Relaxed surfaces of BaMg2Si2Li2 (R-3m)

Miller indices refer to the conventional cell with roughly a = 4.5 Å, c = 26.1 Å. A slab's termination, or an adsorbate's site, needn't be the most stable one. Unless it was free, the lattice is the bulk crystal's, which may come from another functional.

A (10-11) slab (2 Ba, 4 Li, 4 Mg and 4 Si atoms), relaxed in RPBE:
14
Lattice="4.6172 0 0 -2.3086 8.9177 0 0 0 24.2528" pbc="T T F"
Li 2.309 5.742 8.078
Si 0 6.406 9.302
Mg 0 3.778 9.809
Ba 0 0.014 9.957
Mg 2.309 5.5 10.835
Si 2.309 2.582 10.914
Li 0 6.86 11.904
Li 0 2.655 12.349
Si 2.309 6.933 13.339
Mg 2.309 4.015 13.418
Ba 2.309 0.584 14.296
Mg 0 5.738 14.444
Si 0 3.109 14.951
Li 2.309 3.773 16.175

A (10-11) slab with N added as an adsorbate (4 Ba, 8 Li, 8 Mg, 1 N and 8 Si atoms), relaxed in RPBE with the first 16 atoms held:
29
Lattice="2.3086 8.9177 0 -9.2344 0 0 0 0 24.2528" pbc="T T F"
Li -6.926 5.742 6.828
Li -2.309 5.742 6.828
Si -4.617 6.406 8.052
Si 0 6.406 8.052
Mg -4.617 3.778 8.559
Mg 0 3.778 8.559
Ba -4.617 0.014 8.707
Ba 0 0.014 8.707
Mg -6.926 5.5 9.585
Mg -2.309 5.5 9.585
Si -6.926 2.582 9.664
Si -2.309 2.582 9.664
Li -4.617 6.86 10.654
Li 0 6.86 10.654
Li -4.617 2.655 11.099
Li 0 2.655 11.099
Mg -6.865 4.025 12.126
Mg -2.369 4.027 12.13
Si -6.93 6.941 12.106
Si -2.304 6.926 12.115
Ba -6.875 0.589 13.092
Ba -2.359 0.602 13.078
Mg -4.625 5.777 13.218
Mg 0.01 5.842 13.313
Si 0.003 3.097 13.662
Si -4.62 3.165 13.743
N 0.007 4.413 14.83
Li -7.268 4.232 15.037
Li -1.953 4.24 15.038

A (10-11) slab with N added as an adsorbate (4 Ba, 8 Li, 8 Mg, 1 N and 8 Si atoms), relaxed in RPBE with the first 16 atoms held:
29
Lattice="2.3086 8.9177 0 -9.2344 0 0 0 0 24.2528" pbc="T T F"
Li -6.926 5.742 6.828
Li -2.309 5.742 6.828
Si -4.617 6.406 8.052
Si 0 6.406 8.052
Mg -4.617 3.778 8.559
Mg 0 3.778 8.559
Ba -4.617 0.014 8.707
Ba 0 0.014 8.707
Mg -6.926 5.5 9.585
Mg -2.309 5.5 9.585
Si -6.926 2.582 9.664
Si -2.309 2.582 9.664
Li -4.617 6.86 10.654
Li 0 6.86 10.654
Li -4.617 2.655 11.099
Li 0 2.655 11.099
Si -6.868 6.99 12.031
Si -2.229 6.861 12.145
Mg -2.374 3.996 12.162
Mg -6.772 4.114 12.204
Ba -2.334 0.558 13.017
Ba -6.986 0.697 13.068
Mg 0.159 5.683 13.169
Mg -4.536 5.814 13.217
Si -4.592 3.127 13.642
Si -0.31 2.852 13.772
N -8.159 3.914 13.797
Li -6.642 3.993 14.927
Li -2.536 3.601 15.04

A (10-11) slab with N added as an adsorbate (4 Ba, 8 Li, 8 Mg, 1 N and 8 Si atoms), relaxed in RPBE with the first 16 atoms held:
29
Lattice="2.3086 8.9177 0 -9.2344 0 0 0 0 24.2528" pbc="T T F"
Li -6.926 5.742 6.828
Li -2.309 5.742 6.828
Si -4.617 6.406 8.052
Si 0 6.406 8.052
Mg -4.617 3.778 8.559
Mg 0 3.778 8.559
Ba -4.617 0.014 8.707
Ba 0 0.014 8.707
Mg -6.926 5.5 9.585
Mg -2.309 5.5 9.585
Si -6.926 2.582 9.664
Si -2.309 2.582 9.664
Li -4.617 6.86 10.654
Li 0 6.86 10.654
Li -4.617 2.655 11.099
Li 0 2.655 11.099
Si -7.098 6.996 11.937
Si -2.14 6.928 12.04
Mg -2.279 3.998 12.149
Mg -6.938 3.993 12.187
N -5.501 7.28 12.522
Ba -2.373 0.588 13.049
Ba -6.88 0.574 13.106
Mg -0.025 5.673 13.25
Mg -4.34 5.819 13.295
Si -0.011 3.053 13.738
Si -4.609 3.225 13.706
Li -6.946 3.72 14.947
Li -2.283 3.748 14.938

A (10-11) slab (4 Ba, 8 Li, 8 Mg and 8 Si atoms), relaxed in RPBE with the first 16 atoms held:
28
Lattice="2.3086 8.9177 0 -9.2344 0 0 0 0 24.2528" pbc="T T F"
Li -6.926 5.742 6.828
Li -2.309 5.742 6.828
Si -4.617 6.406 8.052
Si 0 6.406 8.052
Mg -4.617 3.778 8.559
Mg 0 3.778 8.559
Ba -4.617 0.014 8.707
Ba 0 0.014 8.707
Mg -6.926 5.5 9.585
Mg -2.309 5.5 9.585
Si -6.926 2.582 9.664
Si -2.309 2.582 9.664
Li -4.617 6.86 10.654
Li 0 6.86 10.654
Li -4.617 2.655 11.099
Li 0 2.655 11.099
Si -6.927 6.933 12.085
Si -2.311 6.933 12.085
Mg -6.926 4.014 12.167
Mg -2.31 4.018 12.166
Ba -2.305 0.587 13.048
Ba -6.925 0.582 13.056
Mg -4.619 5.74 13.194
Mg -0.002 5.741 13.192
Si -4.62 3.11 13.7
Si -0.004 3.111 13.7
Li -6.929 3.786 14.92
Li -2.315 3.781 14.92
